Relaxed crystal structures

NiIn2GaO6 (P-6m2), relaxed in r2SCAN:
{"group": "P-6m2", "cell": {"a": 3.332, "c": 11.745}, "sites": [["Ni", "1c", "1/3", "2/3", 0], ["O", "1a", 0, 0, 0], ["O", "2h", "1/3", "2/3", 0.158], ["In", "2g", 0, 0, 0.244], ["O", "2i", "2/3", "1/3", 0.3336], ["Ga", "1f", "2/3", "1/3", 0.5], ["O", "1b", 0, 0, 0.5]]}

CoIn2GaO6 (Amm2), relaxed in r2SCAN:
{"group": "Amm2", "cell": {"a": 12.058, "b": 3.32, "c": 5.741}, "sites": [["Co", "2a", 0, 0, 0], ["In", "4c", 0.2499, 0, 0.308], ["Ga", "2b", 0.5, 0, 0.6416], ["O", "2a", 0, 0, 0.3113], ["O", "2b", 0.5, 0, 0.3081], ["O", "4c", 0.1627, 0, 0.9728], ["O", "4c", 0.3375, 0, 0.6417]]}

In2GaVO6 (P-6m2), relaxed in r2SCAN:
{"group": "P-6m2", "cell": {"a": 3.312, "c": 12.239}, "sites": [["V", "1c", "1/3", "2/3", 0], ["O", "1a", 0, 0, 0], ["O", "2h", "1/3", "2/3", 0.1658], ["In", "2g", 0, 0, 0.2535], ["O", "2i", "2/3", "1/3", 0.3398], ["Ga", "1f", "2/3", "1/3", 0.5], ["O", "1b", 0, 0, 0.5]]}

NaIn4Ru3O14 (C2), relaxed in r2SCAN:
{"group": "C2", "cell": {"a": 12.294, "b": 7.082, "c": 7.285, "beta": 124.23}, "sites": [["Na", "2a", 0, 0, 0], ["In", "2b", 0, 0.0043, 0.5], ["In", "2b", 0, 0.504, 0.5], ["In", "4c", 0.241, 0.2575, 0.4666], ["Ru", "2a", 0, 0.5048, 0], ["Ru", "4c", 0.2492, 0.2539, 0.9975], ["O", "4c", 0.098, 0.501, 0.331], ["O", "4c", 0.1121, 0.6903, 0.0236], ["O", "4c", 0.1161, 0.2999, 0.0517], ["O", "4c", 0.129, 0.001, 0.3817], ["O", "4c", 0.1298, 0.2631, 0.6704], ["O", "4c", 0.1317, 0.7438, 0.6674], ["O", "4c", 0.2003, 0.0026, 0.9865]]}

MnScInAlO6 (P3m1), relaxed in r2SCAN:
{"group": "P3m1", "cell": {"a": 3.308, "c": 11.548}, "sites": [["Mn", "1b", "1/3", "2/3", 0], ["O", "1a", 0, 0, 0.9984], ["O", "1b", "1/3", "2/3", 0.1675], ["In", "1a", 0, 0, 0.2574], ["O", "1c", "2/3", "1/3", 0.3499], ["Al", "1c", "2/3", "1/3", 0.511], ["O", "1a", 0, 0, 0.5126], ["O", "1c", "2/3", "1/3", 0.67], ["Sc", "1a", 0, 0, 0.7535], ["O", "1b", "1/3", "2/3", 0.8362]]}

MnScInAlO6 (P31m), relaxed in r2SCAN:
{"group": "P31m", "cell": {"a": 5.737, "c": 11.442}, "sites": [["Mn", "3c", 0.3372, 0, 0], ["O", "1a", 0, 0, 0.9735], ["O", "2b", "1/3", "2/3", 0.0144], ["O", "3c", 0.3133, 0, 0.1683], ["In", "1a", 0, 0, 0.2767], ["In", "2b", "1/3", "2/3", 0.247], ["O", "3c", 0.6464, 0, 0.3505], ["Al", "3c", 0.6687, 0, 0.5109], ["O", "1a", 0, 0, 0.4937], ["O", "2b", "1/3", "2/3", 0.5241], ["O", "3c", 0.6902, 0, 0.6698], ["Sc", "1a", 0, 0, 0.7798], ["Sc", "2b", "1/3", "2/3", 0.7374], ["O", "3c", 0.3597, 0, 0.8364]]}
